Relaxed structures from a DFT study of Ga on Al's site next to a vacancy of N in AlN (P63mc)

They can include metastable forms and reference structures, such as a clean host or a free molecule. Learned potentials proposed many of the starting structures, and made any amorphous part.

A periodic cell (Al149GaN149, charge +1), relaxed in HSE06:
299
Lattice="15.5237 0 0 -7.7618 13.4439 0 0 0 14.9044" pbc="T T T"
Al 0.001 1.79 -0.001
Al 3.104 1.795 -0.001
Al 6.209 1.798 0
Al 9.315 1.792 -0.001
Al 12.42 1.789 -0.001
Al -1.552 4.472 0.002
Al 1.553 4.481 0
Al 4.656 4.482 -0.001
Al 7.757 4.479 0
Al 10.862 4.468 0.002
Al -3.116 7.098 0.028
Al 0.004 7.167 0.009
Al 3.105 7.169 0
Al 9.3 7.16 0.005
Al -1.496 9.904 0.028
Al 1.561 9.863 0.002
Al 7.765 9.86 0
Al -6.209 12.544 0
Al 3.108 12.548 -0.001
Al -3.103 12.564 0.005
Al 0.009 12.558 0.002
N 0.001 1.792 1.895
N 3.105 1.792 1.896
N 6.21 1.792 1.897
N 9.314 1.792 1.896
N 12.419 1.793 1.896
N -1.554 4.485 1.896
N 1.551 4.482 1.897
N 4.656 4.481 1.896
N 7.762 4.481 1.897
N 10.868 4.485 1.896
N -3.104 7.178 1.893
N -0.002 7.171 1.9
N 3.103 7.17 1.897
N 6.21 7.17 1.896
N 9.315 7.169 1.898
N -4.64 9.849 1.933
N -1.559 9.854 1.893
N 1.548 9.858 1.896
N 4.658 9.858 1.895
N 7.769 9.856 1.895
N -6.204 12.542 1.895
N -3.103 12.547 1.898
N -0.003 12.545 1.896
N 3.104 12.547 1.896
N 6.212 12.546 1.895
Al 1.553 0.896 2.482
Al 4.657 0.901 2.486
Al 7.762 0.898 2.485
Al 10.867 0.896 2.484
Al 13.972 0.895 2.483
Al 0.002 3.583 2.485
Al 3.105 3.585 2.484
Al 6.208 3.586 2.484
Al 9.312 3.584 2.485
Al 12.419 3.583 2.486
Al -1.544 6.269 2.495
Al 1.556 6.271 2.487
Al 4.657 6.273 2.484
Al 7.758 6.271 2.486
Al 10.857 6.27 2.495
Al -3.099 8.959 2.515
Al 0.008 8.957 2.495
Al 3.107 8.962 2.485
Al 6.21 8.962 2.482
Al 9.311 8.957 2.492
Al -4.654 11.657 2.492
Al -1.554 11.661 2.495
Al 1.554 11.652 2.486
Al 4.659 11.651 2.483
Al 7.764 11.65 2.484
N 1.552 0.895 4.379
N 4.657 0.895 4.382
N 7.762 0.895 4.381
N 10.867 0.896 4.381
N 13.971 0.896 4.38
N -0.001 3.586 4.381
N 3.104 3.585 4.38
N 6.209 3.585 4.381
N 9.315 3.585 4.381
N 12.419 3.585 4.382
N -1.555 6.275 4.386
N 1.55 6.275 4.383
N 4.656 6.274 4.38
N 7.763 6.274 4.382
N 10.87 6.276 4.386
N -3.099 8.959 4.399
N -0.002 8.964 4.386
N 3.103 8.963 4.381
N 6.21 8.963 4.379
N 9.317 8.962 4.387
N -4.655 11.649 4.387
N -1.552 11.647 4.386
N 1.552 11.651 4.382
N 4.657 11.651 4.38
N 7.763 11.651 4.38
Al 0 1.792 4.967
Al 3.104 1.793 4.967
Al 6.21 1.794 4.968
Al 9.315 1.792 4.968
Al 12.419 1.791 4.968
Al -1.552 4.478 4.972
Al 1.552 4.48 4.969
Al 4.656 4.482 4.967
Al 7.761 4.48 4.968
Al 10.866 4.478 4.971
Al -3.104 7.166 4.985
Al 0.002 7.169 4.974
Al 3.105 7.17 4.969
Al 6.208 7.17 4.967
Al 9.312 7.169 4.973
Al -4.657 9.859 4.977
Al -1.549 9.86 4.985
Al 1.555 9.86 4.972
Al 4.657 9.859 4.967
Al 7.76 9.86 4.968
Al -6.211 12.549 4.969
Al 0.003 12.549 4.971
Al 3.106 12.548 4.968
Al 6.209 12.548 4.966
Al -3.105 12.55 4.973
N -0.001 1.793 6.864
N 3.104 1.793 6.864
N 6.21 1.793 6.865
N 9.314 1.792 6.865
N 12.419 1.793 6.865
N -1.553 4.482 6.869
N 1.551 4.482 6.866
N 4.656 4.482 6.864
N 7.761 4.481 6.865
N 10.866 4.481 6.868
N -3.105 7.17 6.881
N -0.001 7.171 6.871
N 3.104 7.171 6.866
N 6.208 7.17 6.864
N 9.314 7.169 6.869
N -4.656 9.858 6.877
N -1.553 9.859 6.881
N 1.552 9.859 6.869
N 4.656 9.859 6.864
N 7.76 9.859 6.865
N -6.211 12.549 6.865
N -3.104 12.548 6.869
N 0 12.548 6.868
N 3.104 12.548 6.865
N 6.208 12.548 6.864
Al 1.551 0.899 7.45
Al 4.656 0.901 7.45
Al 6.208 3.586 7.45
Al 7.757 6.272 7.45
Al 6.207 8.962 7.449
Al 9.308 8.962 7.449
Al -4.659 11.657 7.449
Al 7.759 11.653 7.449
Al 7.762 0.898 7.451
Al 10.867 0.896 7.451
Al 13.971 0.896 7.45
Al 0 3.584 7.452
Al 3.104 3.586 7.45
Al 9.312 3.584 7.451
Al 12.418 3.583 7.453
Al -1.55 6.27 7.456
Al 1.554 6.272 7.452
Al 4.656 6.273 7.45
Al 10.862 6.27 7.454
Al -3.106 8.963 7.46
Al 0.004 8.962 7.456
Al 3.106 8.963 7.452
Al -1.551 11.657 7.454
Al 1.554 11.653 7.453
Al 4.657 11.652 7.45
N 1.551 0.899 9.348
N 4.656 0.9 9.348
N 7.761 0.897 9.35
N 10.866 0.896 9.349
N 13.971 0.897 9.349
N 3.103 3.586 9.348
N 6.208 3.586 9.348
N 9.313 3.585 9.35
N 4.655 6.274 9.348
N 7.758 6.273 9.348
N 6.206 8.962 9.348
N 9.308 8.961 9.349
N -4.659 11.657 9.349
N 4.656 11.651 9.349
N 7.76 11.652 9.347
N -0.001 3.586 9.351
N 12.418 3.585 9.352
N -1.553 6.273 9.358
N 1.551 6.274 9.351
N 10.864 6.272 9.354
N -3.107 8.964 9.374
N 0 8.963 9.358
N 3.103 8.963 9.351
N -1.552 11.654 9.354
N 1.552 11.652 9.352
Al -0.001 1.793 9.934
Al 3.103 1.795 9.933
Al 6.209 1.795 9.933
Al 9.314 1.792 9.934
Al 12.419 1.791 9.934
Al -1.552 4.476 9.936
Al 1.553 4.481 9.934
Al 4.656 4.482 9.933
Al 7.759 4.48 9.933
Al 10.864 4.475 9.934
Al -3.108 7.158 9.92
Al 0.004 7.168 9.935
Al 3.105 7.17 9.934
Al 6.206 7.17 9.933
Al 9.306 7.167 9.929
Al -4.674 9.868 9.912
Al -1.544 9.867 9.92
Al 1.557 9.861 9.936
Al 4.656 9.86 9.934
Al 7.753 9.861 9.93
Al 3.106 12.549 9.934
Al 6.207 12.549 9.934
Al -6.216 12.554 9.93
Al -3.106 12.556 9.929
Al 0.004 12.553 9.934
N -0.002 1.794 11.833
N 3.103 1.794 11.832
N 6.209 1.794 11.832
N 9.314 1.792 11.833
N 12.419 1.793 11.834
N -1.555 4.485 11.837
N 1.55 4.483 11.834
N 4.655 4.482 11.832
N 7.761 4.48 11.832
N 10.866 4.482 11.835
N -3.11 7.172 11.848
N -0.003 7.172 11.836
N 3.102 7.171 11.834
N 6.207 7.171 11.832
N 9.311 7.167 11.827
N -4.669 9.866 11.83
N -1.557 9.862 11.848
N 1.548 9.859 11.837
N 4.655 9.859 11.833
N 7.758 9.86 11.829
N -6.212 12.55 11.829
N -0.001 12.548 11.835
N 3.104 12.547 11.834
N 6.209 12.548 11.833
N -3.104 12.552 11.827
Al -3.119 8.97 12.268
Al 1.551 0.899 12.417
Al 4.656 0.904 12.416
Al 7.762 0.901 12.416
Al 10.867 0.896 12.418
Al 13.971 0.896 12.418
Al 0.001 3.584 12.417
Al 3.104 3.586 12.418
Al 6.207 3.586 12.417
Al 9.31 3.583 12.416
Al 12.418 3.582 12.418
Al -1.546 6.27 12.415
Al 1.555 6.272 12.418
Al 4.655 6.273 12.418
Al 7.755 6.271 12.416
Al 10.851 6.267 12.412
Al 0.006 8.958 12.415
Al 3.106 8.962 12.417
Al 6.206 8.962 12.417
Al 9.298 8.955 12.406
Al -4.659 11.669 12.406
Al -1.555 11.668 12.413
Al 1.554 11.654 12.418
Al 4.657 11.652 12.418
Al 7.76 11.652 12.416
N 1.555 0.893 14.316
N 4.659 0.9 14.315
N 7.76 0.897 14.316
N 10.866 0.896 14.317
N 13.972 0.896 14.317
N -0.001 3.588 14.317
N 3.103 3.586 14.316
N 6.208 3.586 14.316
N 9.312 3.586 14.316
N 12.418 3.588 14.318
N -1.56 6.29 14.316
N 1.546 6.277 14.318
N 4.655 6.274 14.316
N 7.759 6.27 14.315
N 10.863 6.279 14.314
N 9.308 8.937 14.297
N -0.018 8.961 14.316
N 3.101 8.962 14.317
N 6.214 8.962 14.316
N 7.767 11.648 14.315
N -4.638 11.669 14.297
N -1.558 11.651 14.314
N 1.549 11.65 14.318
N 4.658 11.651 14.317
Al 6.207 7.169 14.903
Ga -4.586 9.818 14.884
Al 4.659 9.859 14.903
Al 6.212 12.546 14.902

A periodic cell (Al149GaN149, net moment 1 μB), relaxed in HSE06:
299
Lattice="15.5237 0 0 -7.7618 13.4439 0 0 0 14.9044" pbc="T T T"
Al -0.003 1.793 0.002
Al 3.104 1.792 0
Al 6.21 1.795 0
Al 12.414 1.791 -0.001
Al -1.546 4.461 0.002
Al 4.661 4.483 0
Al 7.766 4.486 -0.001
Al 3.11 7.17 0
Al 6.217 7.174 0.001
Al 9.325 7.185 0.004
Al 1.55 9.86 0.002
Al 4.657 9.86 0.001
Al 7.768 9.867 0.009
Al 3.099 12.547 -0.001
Al 6.203 12.549 0.003
Al -6.226 12.564 0.01
Al -3.114 12.55 0.004
Ga -4.565 9.872 0.052
N -0.007 1.798 1.9
N 3.102 1.795 1.9
N 6.208 1.795 1.898
N 9.311 1.795 1.896
N 12.413 1.795 1.897
N -1.556 4.484 1.898
N 1.552 4.482 1.897
N 4.658 4.483 1.898
N 7.762 4.484 1.897
N 10.868 4.494 1.89
N -3.1 7.2 1.851
N 0.002 7.169 1.892
N 3.105 7.171 1.898
N 6.21 7.173 1.9
N 9.313 7.179 1.901
N -1.571 9.847 1.878
N 1.547 9.859 1.898
N 4.65 9.861 1.899
N 7.75 9.864 1.906
N -0.011 12.543 1.893
N 3.098 12.549 1.897
N -6.222 12.56 1.908
N -3.114 12.55 1.903
N 6.202 12.551 1.902
N -4.695 9.885 2.029
Al 1.546 0.905 2.49
Al 4.655 0.9 2.485
Al 7.758 0.895 2.48
Al 10.862 0.897 2.483
Al 13.966 0.899 2.485
Al -0.002 3.589 2.485
Al 3.105 3.587 2.483
Al 6.21 3.587 2.483
Al 9.315 3.59 2.479
Al 12.416 3.588 2.481
Al -1.555 6.282 2.468
Al 1.553 6.274 2.482
Al 4.658 6.275 2.484
Al 7.762 6.276 2.484
Al 10.87 6.29 2.468
Al -3.124 8.976 2.493
Al -0.008 8.961 2.473
Al 3.1 8.963 2.484
Al 6.202 8.965 2.487
Al 9.288 8.966 2.514
Al -1.566 11.647 2.476
Al -4.674 11.678 2.519
Al 1.545 11.651 2.482
Al 4.651 11.653 2.485
Al 7.755 11.655 2.493
N 1.548 0.902 4.388
N 4.657 0.9 4.384
N 7.76 0.896 4.379
N 10.864 0.897 4.381
N 13.968 0.898 4.383
N -0.002 3.588 4.382
N 3.104 3.587 4.382
N 6.209 3.586 4.381
N 9.314 3.587 4.377
N 12.416 3.586 4.378
N -1.559 6.278 4.369
N 1.551 6.275 4.379
N 4.656 6.275 4.382
N 7.76 6.274 4.383
N 10.87 6.28 4.371
N -3.104 8.961 4.391
N -0.005 8.965 4.374
N 3.101 8.963 4.382
N 6.203 8.964 4.386
N 9.296 8.958 4.408
N -1.558 11.648 4.377
N -4.662 11.67 4.411
N 1.548 11.652 4.38
N 4.652 11.652 4.383
N 7.757 11.654 4.392
Al -0.004 1.796 4.97
Al 3.103 1.795 4.97
Al 6.209 1.794 4.967
Al 9.312 1.794 4.965
Al 12.415 1.794 4.967
Al -1.555 4.484 4.96
Al 1.552 4.483 4.967
Al 4.657 4.482 4.968
Al 7.761 4.482 4.966
Al 10.866 4.485 4.96
Al -3.105 7.172 4.971
Al -0.003 7.172 4.959
Al 3.103 7.171 4.967
Al 6.208 7.171 4.969
Al 9.312 7.168 4.972
Al -4.665 9.863 4.96
Al -1.555 9.858 4.97
Al 1.548 9.859 4.964
Al 4.652 9.86 4.97
Al 7.752 9.861 4.981
Al -0.004 12.547 4.965
Al 3.1 12.548 4.968
Al 6.204 12.55 4.971
Al -6.217 12.556 4.983
Al -3.105 12.553 4.977
N -0.002 1.792 6.867
N 3.104 1.793 6.868
N 6.209 1.793 6.865
N 9.313 1.792 6.863
N 12.417 1.792 6.865
N -1.553 4.48 6.859
N 1.552 4.481 6.865
N 4.657 4.482 6.866
N 7.761 4.481 6.865
N 10.865 4.48 6.859
N -3.105 7.167 6.868
N 0 7.17 6.858
N 3.105 7.17 6.865
N 6.209 7.171 6.868
N 9.314 7.168 6.87
N -4.657 9.858 6.865
N -1.552 9.859 6.868
N 1.551 9.858 6.863
N 4.655 9.859 6.868
N 7.759 9.86 6.877
N -6.213 12.549 6.878
N -3.103 12.549 6.874
N -0.001 12.547 6.863
N 3.102 12.547 6.866
N 6.206 12.548 6.869
Al 0 3.585 7.449
Al 9.313 3.584 7.449
Al 12.418 3.585 7.447
Al -1.549 6.271 7.445
Al 1.553 6.273 7.449
Al 10.864 6.27 7.448
Al -3.107 8.963 7.447
Al 0.001 8.961 7.448
Al 1.551 0.898 7.456
Al 4.657 0.898 7.454
Al 7.761 0.896 7.45
Al 10.864 0.896 7.451
Al 13.969 0.896 7.453
Al 3.105 3.585 7.452
Al 6.209 3.585 7.452
Al 4.657 6.274 7.452
Al 7.761 6.273 7.453
Al 3.103 8.962 7.452
Al 6.207 8.962 7.457
Al 9.316 8.964 7.453
Al -4.658 11.649 7.454
Al -1.552 11.652 7.453
Al 1.55 11.65 7.451
Al 4.655 11.651 7.454
Al 7.758 11.652 7.459
N 7.761 0.894 9.349
N 10.865 0.894 9.349
N 0.002 3.582 9.347
N 6.21 3.585 9.35
N 9.314 3.582 9.348
N 12.419 3.583 9.346
N -1.544 6.267 9.34
N 1.555 6.272 9.348
N 10.863 6.267 9.342
N -3.1 8.956 9.349
N 0.003 8.959 9.347
N -1.551 11.65 9.35
N 1.551 11.649 9.35
N 1.554 0.895 9.352
N 4.657 0.897 9.351
N 13.971 0.894 9.35
N 3.106 3.584 9.35
N 4.659 6.273 9.351
N 7.762 6.273 9.35
N 3.106 8.962 9.351
N 6.212 8.962 9.355
N 9.323 8.963 9.357
N -4.655 11.642 9.357
N 4.656 11.65 9.352
N 7.76 11.65 9.354
Al 0.001 1.789 9.936
Al 3.105 1.792 9.938
Al 6.209 1.792 9.936
Al 9.313 1.791 9.935
Al 12.419 1.79 9.934
Al -1.55 4.475 9.932
Al 1.554 4.479 9.935
Al 4.658 4.481 9.937
Al 7.762 4.481 9.936
Al 10.866 4.476 9.933
Al -3.102 7.155 9.908
Al 0.003 7.167 9.932
Al 3.107 7.169 9.936
Al 6.211 7.17 9.939
Al 9.315 7.169 9.934
Al -4.645 9.851 9.949
Al -1.548 9.857 9.924
Al 1.553 9.856 9.937
Al 4.659 9.858 9.939
Al 7.766 9.858 9.94
Al -6.209 12.544 9.936
Al -3.105 12.548 9.934
Al 0 12.546 9.936
Al 3.104 12.546 9.936
Al 6.209 12.546 9.939
N 0.001 1.787 11.833
N 3.105 1.791 11.836
N 6.21 1.793 11.834
N 9.312 1.79 11.834
N 12.418 1.789 11.833
N -1.548 4.471 11.828
N 1.554 4.478 11.833
N 4.659 4.481 11.835
N 7.764 4.482 11.834
N 10.866 4.474 11.832
N -3.101 7.131 11.801
N 0.004 7.166 11.83
N 3.108 7.169 11.834
N 6.214 7.171 11.837
N 9.318 7.17 11.83
N -1.542 9.86 11.827
N 1.552 9.855 11.836
N 4.661 9.857 11.837
N 7.775 9.858 11.837
N -6.207 12.541 11.83
N -3.103 12.549 11.828
N -0.001 12.545 11.834
N 3.103 12.545 11.834
N 6.21 12.545 11.837
N -4.616 9.836 11.869
Al 1.554 0.891 12.422
Al 4.658 0.895 12.422
Al 7.76 0.894 12.42
Al 10.865 0.894 12.419
Al 13.972 0.894 12.421
Al 0.004 3.578 12.419
Al 3.107 3.583 12.421
Al 6.212 3.585 12.42
Al 9.314 3.583 12.419
Al 12.422 3.581 12.416
Al -1.541 6.261 12.415
Al 1.558 6.27 12.418
Al 4.661 6.274 12.421
Al 7.767 6.275 12.422
Al 10.865 6.267 12.404
Al -3.052 8.905 12.4
Al 0.002 8.955 12.427
Al 3.107 8.961 12.421
Al 6.217 8.964 12.423
Al 9.328 8.96 12.434
Al 1.551 11.648 12.42
Al -4.652 11.652 12.427
Al -1.557 11.652 12.411
Al 4.657 11.65 12.422
Al 7.765 11.65 12.424
N 1.545 0.907 14.319
N 4.662 0.901 14.32
N 7.758 0.889 14.319
N 10.863 0.895 14.317
N 13.967 0.897 14.319
N 0.006 3.578 14.317
N 3.109 3.586 14.319
N 6.215 3.588 14.318
N 9.32 3.592 14.318
N 12.419 3.583 14.315
N -1.523 6.235 14.311
N 1.56 6.272 14.316
N 4.664 6.276 14.319
N 7.773 6.278 14.32
N 10.889 6.303 14.303
N -0.003 8.962 14.323
N 3.104 8.963 14.319
N 6.213 8.967 14.321
N 9.307 8.962 14.32
N -1.573 11.627 14.307
N 1.547 11.649 14.317
N -4.678 11.727 14.306
N 4.652 11.652 14.32
N 7.755 11.657 14.323
Al -3.054 7.186 14.845
Al 9.312 1.793 14.902
Al 1.555 4.479 14.903
Al 10.876 4.494 14.898
Al 0.007 7.165 14.899
Al -1.606 9.824 14.88
Al -0.011 12.534 14.9

A periodic cell (Al149GaN149, charge -1), relaxed in HSE06:
299
Lattice="15.5237 0 0 -7.7618 13.4439 0 0 0 14.9044" pbc="T T T"
Al 0.002 1.796 0.008
Al 3.11 1.807 0.007
Al 6.211 1.811 0.014
Al 9.315 1.796 0.006
Al 12.42 1.793 0.005
Al -1.549 4.482 0.008
Al 1.561 4.487 0.002
Al 4.665 4.506 -0.001
Al 10.867 4.484 0.001
Al -3.098 7.171 0.004
Al 0.015 7.168 0.007
Al 3.13 7.165 -0.001
Al -4.654 9.861 0
Al -1.545 9.86 0.009
Al 1.569 9.851 0.014
Al 3.108 12.547 0.006
Al 6.212 12.547 0.001
Al -6.206 12.554 0.004
Al -3.101 12.554 0.009
Al 0.004 12.55 0.012
N 6.378 7.268 1.728
N 0 1.795 1.905
N 3.107 1.804 1.903
N 6.213 1.814 1.916
N 9.316 1.796 1.903
N 12.418 1.792 1.902
N -1.551 4.48 1.905
N 1.554 4.483 1.899
N 4.659 4.48 1.875
N 7.762 4.488 1.891
N 10.869 4.481 1.9
N -3.09 7.171 1.901
N 0.011 7.167 1.903
N 3.104 7.173 1.875
N 9.353 7.175 1.888
N -4.645 9.866 1.897
N -1.541 9.861 1.906
N 1.573 9.851 1.916
N 4.663 9.856 1.891
N 7.785 9.89 1.888
N 3.108 12.548 1.903
N -6.201 12.56 1.901
N -3.098 12.557 1.906
N 0.006 12.551 1.91
N 6.211 12.55 1.9
Al 1.559 0.908 2.489
Al 4.659 0.912 2.491
Al 7.758 0.907 2.492
Al 10.865 0.896 2.488
Al 13.971 0.897 2.488
Al 0.008 3.59 2.493
Al 3.122 3.61 2.49
Al 6.188 3.627 2.51
Al 9.307 3.592 2.484
Al 12.419 3.585 2.488
Al -1.539 6.274 2.489
Al 1.582 6.277 2.489
Al 7.779 6.292 2.454
Al 10.881 6.276 2.485
Al 3.13 8.923 2.51
Al -3.096 8.964 2.486
Al 0.014 8.957 2.491
Al 6.234 8.969 2.454
Al 9.321 8.967 2.473
Al 1.56 11.643 2.492
Al 4.659 11.641 2.484
Al -4.652 11.658 2.486
Al -1.548 11.654 2.491
Al 7.77 11.663 2.485
Ga 4.82 6.368 2.603
N 1.549 0.895 4.387
N 4.654 0.902 4.39
N 7.748 0.91 4.39
N 10.86 0.892 4.387
N 13.966 0.892 4.386
N -0.003 3.583 4.393
N 3.093 3.581 4.386
N 9.297 3.588 4.384
N 12.412 3.583 4.386
N 6.144 3.652 4.419
N -1.555 6.272 4.387
N 1.543 6.266 4.386
N 7.762 6.274 4.362
N 10.865 6.274 4.383
N 3.13 8.872 4.419
N -3.101 8.963 4.384
N 0.003 8.957 4.39
N 6.209 8.963 4.362
N 9.317 8.965 4.374
N 1.557 11.633 4.39
N 4.651 11.636 4.384
N -4.655 11.654 4.384
N -1.552 11.652 4.388
N 7.761 11.65 4.383
Al 6.114 7.115 4.831
Al -0.003 1.791 4.971
Al 3.102 1.798 4.974
Al 6.188 1.829 4.976
Al 9.306 1.796 4.971
Al 12.413 1.79 4.97
Al -1.556 4.479 4.971
Al 1.558 4.485 4.985
Al 7.736 4.495 4.968
Al 10.855 4.482 4.966
Al -3.107 7.17 4.969
Al 0.003 7.165 4.974
Al 9.301 7.172 4.959
Al 1.573 9.822 4.976
Al 4.656 9.83 4.968
Al 7.756 9.847 4.959
Al -4.657 9.859 4.964
Al -1.547 9.858 4.972
Al -6.211 12.546 4.969
Al 0.001 12.549 4.97
Al 3.103 12.539 4.971
Al 6.204 12.538 4.966
Al -3.103 12.553 4.972
Al 4.551 4.581 5.095
Al 3.137 7.029 5.095
N 6.18 7.153 6.796
N -0.008 1.786 6.871
N 3.09 1.776 6.875
N 6.21 1.778 6.872
N 9.312 1.79 6.869
N 12.414 1.79 6.869
N -1.562 4.478 6.871
N 1.541 4.475 6.889
N 7.754 4.473 6.868
N 10.861 4.479 6.864
N -3.116 7.17 6.867
N -0.022 7.166 6.874
N 9.303 7.167 6.858
N -4.661 9.857 6.863
N -1.556 9.858 6.871
N 1.54 9.867 6.872
N 4.646 9.857 6.868
N 7.754 9.851 6.858
N -6.216 12.539 6.867
N -3.108 12.545 6.871
N -0.003 12.546 6.868
N 3.101 12.547 6.869
N 6.204 12.544 6.864
N 4.647 4.399 6.985
N 3.028 7.203 6.985
Al 9.308 3.585 7.449
Al 4.615 6.25 7.381
Al 7.733 6.275 7.42
Al 10.854 6.272 7.445
Al 6.196 8.937 7.42
Al 9.307 8.959 7.44
Al 4.654 11.647 7.449
Al 7.754 11.642 7.445
Al 1.543 0.885 7.456
Al 4.652 0.895 7.457
Al 7.759 0.891 7.454
Al 10.862 0.894 7.454
Al 13.965 0.891 7.453
Al -0.011 3.579 7.459
Al 3.08 3.556 7.496
Al 6.215 3.559 7.48
Al 12.411 3.583 7.453
Al -1.567 6.271 7.456
Al 1.514 6.267 7.496
Al -3.109 8.962 7.452
Al -0.004 8.959 7.457
Al 3.085 8.981 7.48
Al -4.661 11.648 7.452
Al -1.555 11.65 7.455
Al 1.546 11.652 7.454
N 9.316 3.582 9.347
N 4.652 6.271 9.325
N 7.755 6.273 9.327
N 10.863 6.271 9.344
N 6.205 8.957 9.327
N 9.315 8.963 9.337
N 7.758 11.65 9.344
N 4.655 11.655 9.347
N 1.545 0.889 9.356
N 4.654 0.893 9.357
N 7.761 0.891 9.354
N 10.864 0.895 9.353
N 13.966 0.894 9.352
N -0.013 3.578 9.358
N 3.081 3.569 9.384
N 6.221 3.569 9.372
N 12.414 3.582 9.352
N -1.562 6.272 9.356
N 1.526 6.261 9.384
N -3.107 8.962 9.351
N -0.005 8.962 9.357
N 3.097 8.981 9.372
N -4.659 11.65 9.351
N -1.554 11.651 9.355
N 1.548 11.654 9.354
Al -0.005 1.788 9.942
Al 6.209 1.785 9.948
Al 9.311 1.792 9.938
Al 12.415 1.791 9.939
Al -1.559 4.479 9.942
Al 4.654 4.48 9.908
Al 7.763 4.48 9.926
Al 10.863 4.48 9.935
Al -3.112 7.169 9.937
Al 3.102 7.168 9.908
Al 6.196 7.163 9.91
Al 9.307 7.169 9.916
Al -4.66 9.857 9.934
Al -1.555 9.858 9.941
Al 1.546 9.863 9.948
Al 4.657 9.861 9.926
Al 7.758 9.854 9.916
Al -6.214 12.542 9.937
Al -3.107 12.546 9.941
Al -0.001 12.547 9.944
Al 3.102 12.546 9.938
Al 6.207 12.545 9.935
Al 3.099 1.782 9.952
Al 1.538 4.473 9.957
Al -0.012 7.171 9.952
N -0.001 1.791 11.84
N 3.105 1.786 11.846
N 6.21 1.787 11.842
N 9.313 1.791 11.838
N 12.418 1.792 11.838
N -1.554 4.481 11.84
N 1.546 4.478 11.848
N 4.657 4.479 11.814
N 7.768 4.477 11.818
N 10.867 4.481 11.833
N -3.104 7.171 11.835
N -0.005 7.174 11.846
N 3.103 7.172 11.814
N 6.215 7.174 11.811
N 9.323 7.174 11.811
N -4.654 9.861 11.832
N -1.552 9.86 11.84
N 1.548 9.862 11.842
N 4.656 9.867 11.818
N 7.769 9.864 11.811
N -6.208 12.548 11.835
N -3.103 12.548 11.84
N 0.001 12.548 11.843
N 3.103 12.548 11.838
N 6.21 12.549 11.833
Al 1.552 0.896 12.429
Al 4.659 0.897 12.433
Al 7.761 0.897 12.431
Al 10.865 0.896 12.425
Al 13.971 0.895 12.425
Al -0.001 3.584 12.431
Al 3.109 3.588 12.417
Al 6.209 3.59 12.408
Al 9.314 3.586 12.42
Al 12.418 3.586 12.425
Al -1.552 6.274 12.429
Al 1.557 6.277 12.417
Al 4.657 6.274 12.392
Al 7.772 6.271 12.386
Al 10.867 6.275 12.417
Al -3.104 8.963 12.423
Al 0.001 8.964 12.433
Al 3.108 8.96 12.408
Al 6.212 8.973 12.386
Al 9.314 8.963 12.409
Al -4.656 11.652 12.423
Al -1.552 11.652 12.429
Al 1.553 11.65 12.431
Al 4.657 11.651 12.42
Al 7.763 11.651 12.417
N 1.556 0.902 14.325
N 4.662 0.902 14.33
N 7.761 0.899 14.33
N 10.867 0.897 14.323
N 13.973 0.898 14.323
N 0.001 3.586 14.326
N 3.111 3.593 14.312
N 6.214 3.592 14.304
N 9.319 3.584 14.318
N 12.421 3.586 14.323
N -1.546 6.274 14.325
N 1.562 6.276 14.312
N 4.674 6.284 14.278
N 7.794 6.263 14.264
N 10.877 6.275 14.313
N -3.099 8.965 14.321
N 0.007 8.965 14.33
N 3.112 8.963 14.304
N 6.216 8.996 14.264
N 9.32 8.966 14.308
N 1.554 11.65 14.33
N -4.652 11.656 14.321
N -1.549 11.653 14.327
N 4.658 11.656 14.318
N 7.768 11.66 14.313
Al 6.245 7.191 14.814
Al 7.761 4.488 14.895
Al 9.318 7.171 14.896
Al 4.662 9.855 14.895
Al 7.764 9.863 14.896
